Relaxed structures from a DFT study of Sb on Si's site next to a vacancy of Si in Si (Fd-3m)

They can include metastable forms and reference structures, such as a clean host or a free molecule. Learned potentials proposed many of the starting structures, and made any amorphous part.

A periodic cell (SbSi214, net moment 1 μB), relaxed in HSE06:
215
Lattice="16.3327 0 0 0 0 16.3327 0 -16.3327 0" pbc="T T T"
Si 6.121 -15.658 0.674
Si 11.57 -15.655 0.676
Si 0.724 -15.61 0.722
Si 3.416 -12.921 0.678
Si 8.847 -12.934 0.676
Si 14.293 -12.926 0.678
Si 0.683 -10.209 0.678
Si 6.131 -10.206 0.677
Si 11.568 -10.21 0.677
Si 3.403 -7.485 0.676
Si 8.846 -7.487 0.677
Si 14.291 -7.491 0.679
Si 0.677 -4.769 0.679
Si 6.119 -4.762 0.674
Si 11.567 -4.773 0.676
Si 14.272 -2.08 0.708
Si 3.376 -2.044 0.655
Si 8.848 -2.044 0.676
Si 4.767 -14.293 2.039
Si 10.209 -14.294 2.038
Si 15.645 -14.284 2.048
Si 2.045 -11.57 2.038
Si 7.489 -11.571 2.038
Si 12.929 -11.569 2.04
Si 4.766 -8.847 2.037
Si 10.208 -8.848 2.039
Si 15.654 -8.85 2.04
Si 2.042 -6.129 2.041
Si 7.484 -6.123 2.036
Si 12.932 -6.129 2.04
Si 4.751 -3.401 2.027
Si 10.211 -3.404 2.036
Si 7.485 -0.683 2.036
Si 12.934 -0.676 2.04
Si 15.652 -3.42 2.055
Si 2.057 -0.68 2.053
Si 3.416 -15.654 3.41
Si 8.847 -15.656 3.398
Si 14.293 -15.654 3.405
Si 0.685 -12.929 3.403
Si 6.128 -12.932 3.399
Si 11.569 -12.932 3.4
Si 3.406 -10.209 3.399
Si 8.848 -10.21 3.4
Si 14.293 -10.21 3.401
Si 0.682 -7.491 3.403
Si 6.127 -7.486 3.398
Si 11.57 -7.489 3.4
Si 3.402 -4.764 3.397
Si 8.849 -4.765 3.397
Si 14.29 -4.776 3.412
Si 0.682 -2.043 3.4
Si 6.122 -2.045 3.394
Si 11.573 -2.044 3.398
Si 2.045 -14.294 4.762
Si 7.489 -14.294 4.761
Si 12.929 -14.292 4.763
Si 4.767 -11.572 4.76
Si 10.209 -11.57 4.762
Si 15.655 -11.569 4.763
Si 2.045 -8.85 4.762
Si 7.487 -8.848 4.761
Si 12.932 -8.848 4.762
Si 4.766 -6.125 4.759
Si 10.21 -6.126 4.761
Si 15.655 -6.133 4.767
Si 2.044 -3.404 4.761
Si 7.487 -3.405 4.758
Si 12.931 -3.405 4.763
Si 4.773 -0.684 4.766
Si 10.209 -0.684 4.759
Si 15.655 -0.683 4.764
Si 0.683 -15.654 6.123
Si 6.131 -15.655 6.125
Si 11.568 -15.655 6.122
Si 3.406 -12.933 6.123
Si 8.848 -12.932 6.122
Si 14.293 -12.931 6.122
Si 0.684 -10.21 6.122
Si 6.127 -10.21 6.122
Si 11.571 -10.209 6.123
Si 3.406 -7.488 6.12
Si 8.849 -7.487 6.122
Si 14.293 -7.489 6.127
Si 0.683 -4.766 6.123
Si 6.129 -4.766 6.12
Si 11.57 -4.765 6.124
Si 3.406 -2.044 6.122
Si 8.85 -2.044 6.122
Si 14.292 -2.044 6.123
Si 4.766 -14.295 7.485
Si 10.208 -14.293 7.484
Si 15.654 -14.292 7.482
Si 2.045 -11.57 7.481
Si 7.487 -11.571 7.484
Si 12.932 -11.569 7.484
Si 15.655 -8.85 7.482
Si 4.767 -8.849 7.483
Si 10.211 -8.847 7.484
Si 2.046 -6.128 7.481
Si 7.49 -6.126 7.484
Si 12.933 -6.124 7.487
Si 4.769 -3.405 7.481
Si 10.212 -3.404 7.487
Si 15.655 -3.404 7.483
Si 2.044 -0.683 7.483
Si 7.489 -0.684 7.484
Si 12.93 -0.682 7.482
Si 3.403 -15.656 8.847
Si 8.846 -15.655 8.845
Si 14.291 -15.653 8.841
Si 0.682 -12.929 8.841
Si 6.127 -12.934 8.846
Si 11.57 -12.931 8.843
Si 3.406 -10.212 8.844
Si 8.849 -10.21 8.844
Si 14.293 -10.205 8.843
Si 0.686 -7.491 8.84
Si 6.129 -7.488 8.844
Si 11.572 -7.485 8.847
Si 3.409 -4.768 8.84
Si 8.85 -4.764 8.848
Si 14.298 -4.763 8.848
Si 0.684 -2.044 8.843
Si 6.126 -2.044 8.845
Si 11.577 -2.044 8.85
Si 2.042 -14.29 10.202
Si 7.484 -14.296 10.208
Si 12.932 -14.292 10.203
Si 4.766 -11.573 10.207
Si 10.21 -11.571 10.206
Si 15.655 -11.564 10.199
Si 2.046 -8.85 10.204
Si 7.49 -8.848 10.206
Si 12.933 -8.845 10.208
Si 4.767 -6.127 10.205
Si 10.215 -6.122 10.209
Si 15.658 -6.131 10.201
Si 2.048 -3.408 10.198
Si 7.486 -3.405 10.207
Si 12.948 -3.4 10.218
Si 4.76 -0.687 10.208
Si 10.207 -0.684 10.202
Si 15.655 -0.678 10.199
Si 0.677 -15.653 11.563
Si 6.119 -15.658 11.569
Si 11.567 -15.655 11.559
Si 3.402 -12.935 11.568
Si 8.849 -12.934 11.567
Si 14.29 -12.92 11.556
Si 0.683 -10.209 11.566
Si 6.129 -10.212 11.566
Si 11.57 -10.207 11.566
Si 3.409 -7.492 11.564
Si 8.85 -7.484 11.567
Si 14.298 -7.483 11.569
Si 0.697 -4.773 11.559
Si 6.123 -4.764 11.568
Si 11.58 -4.76 11.572
Si 3.39 -2.047 11.573
Si 8.848 -2.044 11.568
Si 14.325 -2.038 11.587
Si 4.751 -14.304 12.931
Si 10.211 -14.296 12.927
Si 15.652 -14.277 12.911
Si 2.044 -11.571 12.928
Si 7.487 -11.574 12.927
Si 12.931 -11.569 12.927
Si 4.769 -8.85 12.926
Si 10.212 -8.844 12.927
Si 15.655 -8.849 12.928
Si 2.048 -6.134 12.924
Si 7.486 -6.125 12.927
Si 12.948 -6.114 12.932
Si 4.758 -3.404 12.928
Si 10.212 -3.403 12.929
Si 15.699 -3.414 12.918
Si 2.018 -0.691 12.908
Si 7.485 -0.684 12.928
Si 12.929 -0.682 12.917
Si 3.376 -15.677 14.288
Si 8.848 -15.656 14.288
Si 14.272 -15.624 14.252
Si 0.682 -12.931 14.289
Si 6.122 -12.937 14.287
Si 11.573 -12.934 14.287
Si 3.406 -10.21 14.288
Si 8.85 -10.21 14.287
Si 14.292 -10.209 14.288
Si 0.684 -7.488 14.288
Si 6.126 -7.487 14.288
Si 11.577 -7.482 14.288
Si 3.39 -4.759 14.285
Si 8.848 -4.764 14.288
Si 14.325 -4.745 14.294
Si 6.121 -2.044 14.287
Si 11.576 -2.042 14.289
Sb 15.937 -0.931 15.4
Si 7.485 -14.296 15.648
Si 4.773 -11.565 15.648
Si 10.209 -11.573 15.648
Si 15.655 -11.568 15.648
Si 2.044 -8.849 15.649
Si 7.489 -8.848 15.648
Si 12.93 -8.85 15.65
Si 4.76 -6.124 15.645
Si 10.207 -6.13 15.648
Si 2.018 -3.423 15.641
Si 7.485 -3.404 15.648
Si 4.755 -0.686 15.646
Si 10.21 -0.684 15.648
Si 2.057 -14.279 15.652
Si 12.934 -14.292 15.656
Si 15.655 -6.132 15.654
Si 12.929 -3.415 15.65
